Relaxed surfaces of BeZn2S3 (Cc)

Miller indices refer to the conventional cell with roughly a = 11.0 Å, b = 6.4 Å, c = 7.0 Å, beta = 121.3°. A slab's termination, or an adsorbate's site, needn't be the most stable one. Unless it was free, the lattice is the bulk crystal's, which may come from another functional.

A (30-1) slab (12 Be, 36 S and 24 Zn atoms), relaxed in r2SCAN+rVV10 with the first 24 atoms held:
72
Lattice="6.3521 0 0 0 18.076 0 0 0 23.3543" pbc="T T F"
S 3.659 2.269 10.638
S 5.869 11.307 10.638
Zn 5.8 9.001 10.746
Zn 3.728 18.039 10.746
Zn 5.812 3.075 10.814
S 5.682 5.385 10.793
Be 3.671 6.032 10.782
Zn 3.716 12.113 10.814
S 3.846 14.423 10.793
Be 5.858 15.07 10.782
S 3.618 8.202 10.882
S 5.91 17.24 10.882
S 2.693 5.269 12.472
S 0.483 14.307 12.472
Zn 2.624 2.963 12.58
Zn 0.54 6.074 12.648
S 0.67 8.385 12.627
Be 2.682 9.031 12.616
Zn 0.552 12.001 12.58
Zn 2.636 15.112 12.648
S 2.506 17.423 12.627
Be 0.494 18.069 12.616
S 0.442 2.164 12.716
S 2.734 11.202 12.716
S 5.992 5.296 6.805
S 3.536 14.334 6.805
S 3.812 8.477 7.02
S 5.717 17.515 7.02
S 3.576 2.222 7.182
S 5.952 11.26 7.182
Zn 5.556 3.216 7.46
Zn 4.106 6.301 7.486
Zn 3.973 12.254 7.46
Zn 5.422 15.339 7.486
Be 3.977 0.284 7.576
Be 5.551 9.322 7.576
Zn 0.54 5.958 8.821
S 0.485 8.296 8.791
Zn 2.636 14.996 8.821
S 2.691 17.334 8.791
Zn 0.516 0.05 8.917
Be 2.706 3.02 8.907
Zn 2.66 9.088 8.917
Be 0.47 12.058 8.907
S 0.689 2.369 8.981
S 2.754 5.219 9.018
S 2.487 11.407 8.981
S 0.422 14.257 9.018
S 3.666 8.281 14.297
S 5.863 17.319 14.297
Zn 3.707 0.009 14.53
S 3.835 2.334 14.486
Be 5.878 2.95 14.526
Zn 3.715 5.969 14.462
Zn 5.821 9.047 14.53
S 5.693 11.372 14.486
Be 3.651 11.988 14.526
Zn 5.813 15.007 14.462
S 5.918 5.153 14.566
S 3.61 14.191 14.566
Be 0.822 6.198 15.849
Be 2.354 15.236 15.849
Zn 0.885 0.147 15.88
Zn 2.326 3.296 15.905
Zn 2.291 9.185 15.88
Zn 0.85 12.334 15.905
S 0.38 2.28 16.311
S 2.796 11.318 16.311
S 2.599 5.444 16.41
S 0.407 8.097 16.402
S 0.577 14.482 16.41
S 2.769 17.135 16.402

A (010) slab (8 Be, 24 S and 16 Zn atoms), relaxed in r2SCAN+rVV10:
48
Lattice="7.032 0 0 -1.3582 9.4286 0 0 0 24.8082" pbc="T T F"
S 2.283 5.045 6.811
S 0.32 1.782 6.945
S 4.047 8.4 7.166
Zn 0.558 6.191 7.541
Zn 5.614 2.942 7.584
Be 2.354 9.312 7.658
Be 6.955 0.075 8.056
S 3.71 1.861 8.145
Zn 1.761 3.178 8.057
Zn 3.725 6.315 8.067
S 0.538 8.404 8.074
S 5.739 5.096 8.308
S 6.463 0.397 10.129
Zn 4.495 1.598 10.342
S 1.189 3.698 10.326
Be 6.319 4.745 10.343
S 3.042 6.574 10.307
Zn 1.136 7.872 10.31
Zn 0.966 1.623 11.338
S 4.705 3.705 11.281
Be 2.787 4.747 11.281
S -0.489 6.59 11.306
Zn 4.631 7.894 11.328
S 2.92 0.379 11.509
S 2.241 5.093 13.299
Be 3.466 0.032 13.527
S 0.19 1.875 13.502
Zn 5.31 3.18 13.48
Zn 0.287 6.337 13.47
S 4.026 8.42 13.528
Be 6.998 0.031 14.465
S 3.721 1.86 14.501
Zn 1.815 3.158 14.498
Zn 3.816 6.312 14.466
S 0.51 8.412 14.482
S 5.784 5.111 14.679
S 6.418 0.382 16.501
Zn 4.404 1.601 16.741
S 1.217 3.689 16.734
S 3.031 6.576 16.663
Be 6.276 4.789 16.753
Zn 1.082 7.892 16.751
Be 3.033 4.598 17.15
Zn 4.935 7.656 17.224
Zn 1.237 1.476 17.267
S 4.726 3.686 17.642
S -0.359 6.496 17.863
S 2.962 0.33 17.997

A (33-1) slab (12 Be, 36 S and 24 Zn atoms), relaxed in r2SCAN+rVV10 with the first 24 atoms held:
72
Lattice="6.353 0 0 0.1098 18.0757 0 0 0 23.3525" pbc="T T F"
S 3.551 2.248 10.642
S 1.344 17.415 10.638
Zn 1.356 2.955 10.716
S 1.499 5.26 10.722
Be 3.455 6.011 10.724
S 3.355 8.182 10.728
Be 1.391 9.023 10.784
Zn 3.487 12.092 10.779
Zn 1.377 15.104 10.761
Zn 3.588 18.018 10.755
S 1.343 11.194 10.879
S 3.584 14.401 10.881
S 4.447 5.358 12.471
S 0.411 8.267 12.475
Zn 4.569 8.974 12.55
Zn 0.237 0.035 12.613
Zn 4.48 3.047 12.594
Zn 0.338 5.961 12.589
S 4.711 11.279 12.556
Be 0.315 12.03 12.557
S 0.215 14.2 12.562
Be 4.604 15.042 12.618
S 0.334 2.344 12.715
S 4.556 17.212 12.713
S 1.157 5.35 6.846
S 3.701 8.24 6.825
S 1.452 11.397 6.91
S 3.385 14.283 7.047
S 3.611 2.412 7.084
S 1.363 17.243 7.173
Zn 3.166 6.159 7.438
Zn 1.802 9.257 7.425
Zn 3.171 0.267 7.501
Zn 1.568 3.251 7.474
Be 3.131 12.328 7.497
Be 1.715 15.283 7.571
Zn 4.514 9.024 8.833
S 4.459 11.382 8.772
S 0.418 14.312 8.814
Zn 4.581 15.034 8.847
Be 0.384 18.05 8.848
S 0.144 2.153 8.887
Be 4.504 2.982 8.889
Zn 0.293 6.043 8.866
Zn 0.377 11.982 8.856
S 4.769 17.331 8.889
S 4.48 5.17 9.047
S 0.395 8.38 9.026
S 1.326 11.37 14.301
S 3.626 14.28 14.337
S 3.328 2.163 14.415
S 1.571 17.287 14.408
Be 1.336 2.984 14.522
Zn 3.461 6.025 14.506
S 3.521 8.343 14.522
Zn 1.316 9.057 14.465
Zn 3.576 11.947 14.48
Zn 1.405 14.953 14.466
Be 3.547 18.042 14.457
S 1.282 5.173 14.566
Zn 0.014 0.241 15.825
Zn 4.829 3.191 15.821
Be 6.289 6.185 15.792
Be 4.858 9.162 15.832
Zn 6.342 12.242 15.947
Zn 4.921 15.349 15.882
S 0.193 8.146 16.245
S 0.495 2.352 16.309
S 4.441 17.492 16.263
S 4.571 5.334 16.385
S 4.498 11.065 16.406
S 0.474 14.351 16.505

A (31-1) slab (8 Be, 24 S and 16 Zn atoms), relaxed in r2SCAN+rVV10 with the first 24 atoms held:
48
Lattice="7.0648 0 0 1.3199 9.3838 0 0 0 24.8066" pbc="T T F"
S 5.45 7.03 10.146
S 2.054 0.861 10.338
Zn 5.458 2.789 10.328
Zn 3.482 5.828 10.275
Be 1.569 9.036 10.277
S 7.497 3.883 10.374
S 5.784 0.702 11.252
S 1.917 7.216 11.293
Zn 5.074 8.986 11.311
Be 1.892 2.725 11.371
Zn 7.06 5.93 11.376
S 3.744 3.856 11.484
S 1.241 2.328 13.323
Zn 6.338 1.126 13.451
Be 4.424 4.335 13.453
S 6.23 5.543 13.514
Zn 2.569 7.471 13.504
S 4.608 8.566 13.551
S 2.895 5.384 14.428
S 4.773 2.515 14.469
Zn 0.865 4.285 14.487
Be 6.068 7.408 14.547
Zn 2.851 1.228 14.552
S 7.92 8.538 14.66
S 1.297 2.362 6.796
S 6.332 5.594 7.135
S 4.752 8.635 7.068
Zn 6.584 1.317 7.539
Be 4.737 4.538 7.617
Zn 2.88 7.614 7.597
S 2.936 5.39 8.038
Zn 2.794 1.21 8.096
S 4.756 2.547 8.105
Zn 0.872 4.234 8.053
Be 6.057 7.406 8.141
S 7.978 8.55 8.289
S 5.426 6.998 16.521
S 2.029 0.857 16.716
Zn 3.406 5.796 16.69
Be 1.495 8.989 16.708
Zn 5.345 2.696 16.757
S 7.414 3.858 16.75
Be 2.065 2.853 17.225
Zn 5.293 9.156 17.216
Zn 7.359 6.072 17.25
S 5.863 0.724 17.798
S 3.667 3.823 17.844
S 2.029 7.284 17.791
